Relaxed structures from a DFT study of O on As's site at the Ga core of the 30° Shockley partial in GaAs (F-43m)

They can include metastable forms and reference structures, such as a clean host or a free molecule. Learned potentials proposed many of the starting structures, and made any amorphous part.

The defect in the perfect supercell (As287Ga288O, net moment 1 μB), relaxed in r2SCAN:
576
Lattice="20.8284 -19.6372 0 20.8284 19.6372 0 0 0 16.0337" pbc="T T T"
As 20.834 -17.181 -0.001
Ga 23.147 -16.364 0
As 16.198 -13.917 -0.001
As 23.142 -13.91 -0.001
Ga 18.511 -13.095 0
Ga 25.455 -13.093 -0.001
As 11.571 -10.645 -0.001
As 18.509 -10.639 0
As 25.449 -10.641 -0.001
Ga 13.884 -9.822 -0.001
Ga 20.823 -9.819 0
Ga 27.761 -9.825 0
As 13.884 -7.366 -0.001
As 20.82 -7.364 0.001
As 27.743 -7.375 0.003
Ga 30.046 -6.559 -0.001
Ga 9.258 -6.549 0
Ga 16.197 -6.545 0
Ga 23.133 -6.546 0.001
As 9.26 -4.093 0
As 16.199 -4.089 0
As 23.135 -4.092 0.002
Ga 4.635 -3.275 0.001
Ga 11.573 -3.271 -0.001
Ga 18.512 -3.268 0
Ga 25.447 -3.275 0.004
As 4.635 -0.819 0
As 11.574 -0.815 -0.001
As 18.513 -0.811 0
As 25.456 -0.821 0
As 39.357 -0.813 0.001
Ga 0.012 0.003 0.001
Ga 6.948 0.002 0
Ga 13.887 0.007 -0.001
Ga 20.828 0.004 0
As 27.774 2.445 -0.001
As 6.948 2.458 0
As 13.886 2.463 -0.001
As 20.828 2.458 0
Ga 9.261 3.281 -0.001
Ga 16.198 3.289 -0.001
Ga 23.144 3.273 0
Ga 30.092 3.254 0
As 9.26 5.738 -0.001
As 23.143 5.727 0
As 30.09 5.711 0
Ga 25.459 6.541 0
Ga 32.401 6.536 -0.001
Ga 18.513 6.556 -0.002
As 18.512 9.01 -0.001
As 25.458 8.996 0
Ga 20.828 9.822 0
Ga 27.774 9.81 0
As 20.828 12.276 -0.001
As 27.773 12.266 0
Ga 23.144 13.091 0
As 23.149 15.546 0.002
Ga 18.536 16.373 -0.001
As 33.553 -4.095 1.879
Ga 19.673 -16.366 2.003
As 19.67 -13.911 2.004
As 26.614 -13.909 2.004
Ga 15.042 -13.098 2.003
Ga 21.984 -13.092 2.003
As 15.04 -10.642 2.003
As 21.981 -10.637 2.004
As 28.924 -10.635 2.004
Ga 17.353 -9.82 2.004
Ga 24.295 -9.82 2.004
Ga 31.236 -9.809 2.004
As 10.415 -7.369 2.004
As 17.353 -7.364 2.004
As 24.29 -7.365 2.006
As 31.238 -7.358 1.997
Ga 12.727 -6.547 2.004
Ga 19.666 -6.543 2.005
Ga 26.602 -6.548 2.008
Ga 33.558 -6.536 1.999
As 5.791 -4.095 2.005
As 12.73 -4.091 2.004
As 19.668 -4.087 2.006
As 26.625 -4.095 1.996
Ga 8.104 -3.274 2.004
Ga 15.043 -3.269 2.004
Ga 21.983 -3.271 2.007
Ga 28.947 -3.28 1.994
Ga 35.872 -3.28 1.981
As 1.165 -0.819 2.005
As 8.104 -0.818 2.004
As 15.043 -0.813 2.004
As 21.986 -0.816 2.005
As 28.939 -0.832 1.992
As 35.875 -0.825 1.996
Ga 31.277 -0.082 1.956
Ga 3.478 -0.001 2.005
Ga 10.417 0.004 2.003
Ga 17.356 0.01 2.004
Ga 24.302 -0.001 2.005
Ga 38.188 -0.003 2.002
As 31.262 2.394 1.98
As 3.475 2.454 2.004
As 10.417 2.461 2.003
As 17.355 2.467 2.003
As 24.301 2.453 2.005
As 38.188 2.452 2.003
Ga 5.788 3.273 2.004
Ga 12.729 3.285 2.002
Ga 19.671 3.28 2.004
Ga 26.618 3.265 2.003
Ga 33.561 3.256 1.998
As 12.727 5.742 2.001
As 19.669 5.734 2.004
As 26.617 5.72 2.004
As 33.557 5.713 2.002
Ga 8.099 6.548 2.004
Ga 21.986 6.547 2.004
Ga 28.933 6.531 2.005
Ga 15.031 6.588 1.989
As 21.985 9.002 2.004
As 28.931 8.988 2.005
As 15.02 9.055 1.974
Ga 17.349 9.833 1.999
Ga 24.301 9.816 2.005
Ga 31.243 9.812 2.004
As 17.345 12.285 1.995
As 24.301 12.271 2.005
Ga 19.666 13.096 2.001
Ga 26.617 13.085 2.005
As 19.68 15.549 2.009
Ga 21.994 16.364 2.008
Ga 32.409 -3.283 3.949
As 20.83 -17.184 4.008
Ga 23.144 -16.366 4.008
As 16.2 -13.913 4.008
As 23.142 -13.911 4.008
Ga 18.513 -13.092 4.008
Ga 25.456 -13.092 4.008
As 11.572 -10.647 4.007
As 18.511 -10.637 4.008
As 25.453 -10.637 4.008
Ga 13.884 -9.823 4.008
Ga 20.825 -9.818 4.008
Ga 27.767 -9.819 4.008
As 13.884 -7.367 4.008
As 20.823 -7.362 4.009
As 27.767 -7.366 4.008
Ga 9.258 -6.55 4.008
Ga 30.083 -6.552 4.004
Ga 16.196 -6.544 4.008
Ga 23.137 -6.545 4.01
As 9.261 -4.094 4.008
As 16.199 -4.088 4.009
As 23.149 -4.09 4.007
As 30.094 -4.099 4
As 37.017 -4.088 4.001
Ga 4.634 -3.276 4.01
Ga 11.573 -3.271 4.008
Ga 18.512 -3.265 4.01
Ga 25.469 -3.276 4.005
As 4.634 -0.821 4.009
As 11.574 -0.815 4.007
As 18.513 -0.809 4.01
As 25.466 -0.822 4.005
As 32.413 -0.835 3.997
As 39.344 -0.819 4.007
Ga 0.003 -0.002 4.007
Ga 6.947 -0.001 4.008
Ga 13.886 0.008 4.007
Ga 20.829 0.005 4.009
Ga 27.785 -0.01 4.003
Ga 34.725 -0.007 4.002
As 27.78 2.442 4.004
As 34.719 2.447 4.005
As 6.945 2.455 4.008
As 13.885 2.464 4.007
As 20.828 2.46 4.009
Ga 30.104 3.232 3.992
Ga 9.258 3.276 4.008
Ga 16.195 3.295 4.003
Ga 23.145 3.273 4.009
Ga 37.031 3.269 4.007
As 9.256 5.73 4.008
As 23.143 5.727 4.009
As 30.095 5.695 4.001
As 16.189 5.755 3.997
Ga 25.46 6.54 4.009
Ga 32.403 6.533 4.006
Ga 11.569 6.554 4.008
Ga 18.509 6.557 4.006
As 11.567 9.007 4.006
As 18.506 9.01 4.004
As 25.458 8.994 4.009
Ga 13.879 9.833 4.004
Ga 20.824 9.822 4.007
Ga 27.775 9.806 4.01
As 13.879 12.285 4.006
As 20.823 12.276 4.006
As 27.774 12.263 4.009
Ga 16.195 13.097 4.006
Ga 23.141 13.089 4.008
As 23.148 15.544 4.012
Ga 18.508 16.364 4.005
Ga 19.673 -16.366 6.012
As 19.671 -13.911 6.012
As 26.613 -13.91 6.012
Ga 15.043 -13.096 6.012
Ga 21.985 -13.092 6.012
As 15.041 -10.64 6.012
As 21.983 -10.636 6.012
As 28.925 -10.636 6.012
Ga 17.354 -9.818 6.012
Ga 24.296 -9.818 6.012
Ga 31.239 -9.816 6.012
As 10.415 -7.371 6.012
As 17.353 -7.363 6.012
As 24.297 -7.364 6.012
As 31.239 -7.363 6.012
Ga 12.727 -6.547 6.012
Ga 19.666 -6.542 6.012
Ga 26.613 -6.548 6.012
Ga 33.551 -6.537 6.012
As 5.792 -4.097 6.012
As 12.729 -4.091 6.012
As 19.674 -4.086 6.012
As 26.625 -4.094 6.012
As 33.549 -4.087 6.012
Ga 8.105 -3.275 6.012
Ga 15.042 -3.268 6.012
Ga 21.991 -3.27 6.012
Ga 28.944 -3.279 6.012
Ga 35.867 -3.277 6.012
As 1.159 -0.82 6.012
As 8.104 -0.82 6.012
As 15.042 -0.811 6.012
As 21.991 -0.816 6.012
As 28.937 -0.827 6.012
As 35.875 -0.822 6.012
Ga 3.474 -0.002 6.012
Ga 10.417 0.002 6.012
Ga 17.354 0.016 6.012
Ga 24.309 -0.003 6.012
Ga 31.254 -0.023 6.012
Ga 38.188 -0.002 6.012
As 31.254 2.432 6.012
As 3.473 2.453 6.012
As 10.416 2.457 6.012
As 17.35 2.475 6.012
As 24.306 2.451 6.012
As 38.188 2.452 6.012
Ga 5.787 3.272 6.012
Ga 12.728 3.281 6.012
Ga 19.668 3.282 6.012
Ga 26.624 3.262 6.012
Ga 33.565 3.262 6.012
As 12.726 5.736 6.012
As 19.666 5.736 6.012
As 26.619 5.717 6.012
As 33.559 5.718 6.012
Ga 8.098 6.547 6.012
Ga 21.983 6.548 6.012
Ga 28.94 6.515 6.012
Ga 15.039 6.561 6.012
As 15.035 9.015 6.012
As 21.981 9.002 6.012
As 28.934 8.977 6.012
Ga 17.352 9.826 6.012
Ga 24.298 9.815 6.012
Ga 31.244 9.809 6.012
As 17.351 12.28 6.012
As 24.298 12.27 6.012
Ga 19.667 13.094 6.012
Ga 26.615 13.085 6.012
As 19.664 15.548 6.012
Ga 21.982 16.363 6.012
As 20.83 -17.184 8.017
Ga 23.144 -16.366 8.016
As 16.2 -13.913 8.017
As 23.142 -13.911 8.016
Ga 18.513 -13.092 8.016
Ga 25.456 -13.092 8.016
As 11.572 -10.647 8.017
As 18.511 -10.637 8.016
As 25.453 -10.638 8.016
Ga 13.884 -9.823 8.016
Ga 20.825 -9.818 8.016
Ga 27.767 -9.819 8.016
As 13.884 -7.367 8.016
As 20.823 -7.362 8.015
As 27.767 -7.366 8.017
Ga 9.258 -6.551 8.016
Ga 30.083 -6.552 8.02
Ga 16.196 -6.544 8.016
Ga 23.137 -6.545 8.014
As 9.261 -4.094 8.017
As 16.199 -4.088 8.015
As 23.149 -4.09 8.017
As 30.094 -4.099 8.024
As 37.016 -4.088 8.023
Ga 4.634 -3.276 8.014
Ga 11.573 -3.272 8.017
Ga 18.512 -3.265 8.014
Ga 25.469 -3.276 8.019
As 4.634 -0.821 8.015
As 11.574 -0.815 8.017
As 18.513 -0.809 8.014
As 25.466 -0.822 8.019
As 32.413 -0.835 8.027
As 39.344 -0.819 8.017
Ga 0.003 -0.002 8.017
Ga 6.947 -0.001 8.016
Ga 13.886 0.008 8.017
Ga 20.829 0.005 8.015
Ga 27.785 -0.01 8.021
Ga 34.725 -0.007 8.022
As 27.78 2.442 8.02
As 34.719 2.447 8.018
As 6.945 2.455 8.016
As 13.885 2.464 8.017
As 20.828 2.46 8.015
Ga 30.104 3.232 8.032
Ga 9.258 3.276 8.016
Ga 16.195 3.295 8.021
Ga 23.145 3.272 8.015
Ga 37.031 3.269 8.017
As 9.256 5.73 8.016
As 23.143 5.727 8.015
As 30.095 5.695 8.023
As 16.189 5.755 8.027
Ga 25.46 6.539 8.015
Ga 32.403 6.533 8.018
Ga 11.569 6.554 8.017
Ga 18.509 6.557 8.018
As 11.567 9.007 8.018
As 18.506 9.01 8.02
As 25.458 8.994 8.015
Ga 13.879 9.833 8.02
Ga 20.824 9.822 8.018
Ga 27.775 9.806 8.014
As 13.879 12.285 8.018
As 20.823 12.276 8.018
As 27.774 12.263 8.015
Ga 16.195 13.097 8.019
Ga 23.141 13.089 8.017
As 23.148 15.544 8.012
Ga 18.508 16.364 8.019
Ga 32.409 -3.283 8.074
Ga 19.673 -16.366 10.021
As 19.67 -13.911 10.021
As 26.614 -13.909 10.021
Ga 15.042 -13.098 10.021
Ga 21.984 -13.092 10.021
As 15.04 -10.642 10.021
As 21.981 -10.637 10.02
As 28.924 -10.635 10.021
Ga 17.353 -9.82 10.02
Ga 24.295 -9.82 10.02
Ga 31.236 -9.809 10.02
As 10.415 -7.369 10.02
As 17.353 -7.364 10.02
As 24.29 -7.365 10.018
As 31.238 -7.358 10.028
Ga 12.727 -6.547 10.02
Ga 19.666 -6.543 10.019
Ga 26.602 -6.548 10.016
Ga 33.558 -6.536 10.025
As 5.791 -4.096 10.019
As 12.73 -4.091 10.021
As 19.668 -4.087 10.018
As 26.625 -4.095 10.028
Ga 8.104 -3.274 10.02
Ga 15.043 -3.269 10.02
Ga 21.983 -3.271 10.017
Ga 28.947 -3.28 10.03
Ga 35.872 -3.28 10.043
As 1.165 -0.819 10.019
As 8.104 -0.818 10.02
As 15.043 -0.813 10.02
As 21.986 -0.816 10.019
As 28.939 -0.832 10.032
As 35.875 -0.825 10.028
Ga 3.478 -0.001 10.019
Ga 10.417 0.004 10.021
Ga 17.356 0.01 10.02
Ga 24.302 -0.001 10.02
Ga 38.188 -0.003 10.023
As 31.262 2.394 10.044
As 3.475 2.454 10.02
As 10.417 2.461 10.021
As 17.355 2.467 10.021
As 24.301 2.453 10.02
As 38.188 2.452 10.021
Ga 5.788 3.273 10.02
Ga 12.729 3.285 10.022
Ga 19.671 3.28 10.02
Ga 26.618 3.265 10.021
Ga 33.561 3.256 10.026
As 12.727 5.742 10.023
As 19.669 5.734 10.021
As 26.617 5.72 10.02
As 33.557 5.713 10.022
Ga 8.099 6.548 10.02
Ga 21.986 6.547 10.02
Ga 28.933 6.531 10.02
Ga 15.031 6.588 10.035
As 21.985 9.002 10.02
As 28.931 8.988 10.02
Ga 17.348 9.833 10.025
Ga 24.301 9.816 10.02
Ga 31.243 9.812 10.02
As 17.345 12.285 10.029
As 24.301 12.271 10.02
Ga 19.665 13.096 10.024
Ga 26.617 13.085 10.019
As 19.68 15.549 10.016
Ga 21.994 16.364 10.016
As 33.552 -4.095 10.145
Ga 31.277 -0.082 10.068
As 15.02 9.055 10.05
As 20.834 -17.181 12.025
Ga 23.147 -16.364 12.024
As 16.198 -13.917 12.025
As 23.142 -13.91 12.025
Ga 18.511 -13.095 12.024
Ga 25.455 -13.094 12.025
As 11.571 -10.645 12.025
As 18.509 -10.639 12.024
As 25.449 -10.641 12.025
Ga 13.884 -9.822 12.025
Ga 20.823 -9.819 12.024
Ga 27.761 -9.825 12.024
As 13.884 -7.366 12.025
As 20.82 -7.364 12.024
As 27.743 -7.375 12.022
Ga 30.046 -6.559 12.025
Ga 9.258 -6.549 12.024
Ga 16.197 -6.545 12.024
Ga 23.133 -6.546 12.023
As 9.26 -4.093 12.024
As 16.199 -4.089 12.024
As 23.135 -4.092 12.022
As 37.049 -4.074 12.034
Ga 4.635 -3.275 12.024
Ga 11.573 -3.271 12.025
Ga 18.512 -3.268 12.024
Ga 25.447 -3.275 12.02
As 4.635 -0.819 12.024
As 11.574 -0.815 12.025
As 18.513 -0.811 12.024
As 25.456 -0.821 12.024
As 39.357 -0.813 12.023
Ga 0.012 0.003 12.023
Ga 6.948 0.002 12.024
Ga 13.887 0.007 12.025
Ga 20.828 0.004 12.024
Ga 27.773 -0.009 12.031
Ga 34.724 -0.021 12.043
As 27.774 2.445 12.025
As 34.714 2.436 12.028
As 6.948 2.458 12.025
As 13.886 2.463 12.025
As 20.828 2.458 12.024
Ga 9.261 3.281 12.025
Ga 16.198 3.289 12.025
Ga 23.144 3.273 12.024
Ga 30.092 3.254 12.024
Ga 37.028 3.264 12.026
As 9.26 5.738 12.025
As 16.195 5.748 12.027
As 23.143 5.727 12.024
As 30.09 5.711 12.024
Ga 25.459 6.541 12.024
Ga 32.401 6.536 12.025
Ga 11.573 6.563 12.027
Ga 18.513 6.556 12.026
As 11.568 9.023 12.027
As 18.512 9.01 12.025
As 25.458 8.996 12.024
Ga 20.828 9.822 12.024
Ga 27.774 9.81 12.024
As 20.828 12.276 12.025
As 27.773 12.266 12.024
Ga 16.19 13.12 12.032
Ga 23.144 13.091 12.024
As 23.149 15.546 12.023
Ga 18.535 16.373 12.026
As 30.078 -4.114 12.053
As 32.44 -0.938 12.1
Ga 13.858 9.908 12.065
As 13.838 12.399 12.09
Ga 32.432 -3.439 12.305
Ga 19.678 -16.36 14.029
As 19.672 -13.907 14.029
As 26.618 -13.905 14.029
Ga 15.042 -13.097 14.029
Ga 21.985 -13.09 14.029
As 15.041 -10.641 14.029
As 21.98 -10.636 14.029
As 28.929 -10.623 14.029
Ga 17.354 -9.82 14.029
Ga 24.293 -9.821 14.029
Ga 31.247 -9.796 14.029
As 10.415 -7.369 14.029
As 17.353 -7.364 14.029
As 24.285 -7.367 14.029
As 31.215 -7.335 14.029
Ga 26.596 -6.551 14.029
Ga 12.728 -6.547 14.029
Ga 19.666 -6.544 14.029
Ga 33.42 -6.24 14.029
O 32.981 -4.293 14.028
As 5.791 -4.094 14.029
As 12.73 -4.091 14.029
As 19.668 -4.088 14.029
As 26.586 -4.098 14.029
Ga 8.104 -3.273 14.029
Ga 15.043 -3.269 14.029
Ga 21.982 -3.271 14.029
Ga 28.893 -3.29 14.029
Ga 35.846 -3.281 14.029
As 1.166 -0.817 14.029
As 8.104 -0.818 14.029
As 15.043 -0.813 14.029
As 21.984 -0.816 14.029
As 28.932 -0.832 14.029
As 35.903 -0.823 14.029
Ga 3.479 0.001 14.029
Ga 10.417 0.004 14.029
Ga 17.356 0.01 14.029
Ga 24.299 -0.002 14.029
Ga 31.253 -0.014 14.029
Ga 38.21 0.004 14.029
As 31.247 2.438 14.029
As 3.477 2.456 14.029
As 10.417 2.461 14.029
As 17.355 2.467 14.029
As 24.3 2.453 14.029
As 38.195 2.459 14.029
Ga 5.791 3.277 14.029
Ga 12.73 3.283 14.029
Ga 19.671 3.279 14.029
Ga 26.616 3.267 14.029
Ga 33.56 3.262 14.029
As 12.728 5.74 14.029
As 19.671 5.734 14.029
As 26.616 5.721 14.029
As 33.558 5.718 14.029
Ga 21.986 6.548 14.029
Ga 28.933 6.532 14.029
Ga 8.103 6.557 14.029
Ga 15.036 6.572 14.029
As 15.037 9.034 14.029
As 21.985 9.002 14.029
As 28.931 8.989 14.029
Ga 17.357 9.837 14.029
Ga 24.301 9.817 14.029
Ga 31.243 9.812 14.029
As 17.353 12.288 14.029
As 24.301 12.271 14.029
Ga 19.671 13.096 14.029
Ga 26.617 13.087 14.029
As 19.685 15.55 14.029
Ga 21.998 16.366 14.029
Ga 32.432 -3.439 15.753
As 30.078 -4.114 16.005
As 37.05 -4.074 16.024
As 32.441 -0.938 15.958
Ga 27.773 -0.009 16.027
Ga 34.724 -0.022 16.015
As 34.714 2.436 16.03
Ga 37.028 3.264 16.031
As 16.195 5.748 16.031
Ga 11.573 6.563 16.031
As 11.568 9.023 16.031
Ga 13.858 9.907 15.993
As 13.838 12.399 15.968
Ga 16.191 13.12 16.026
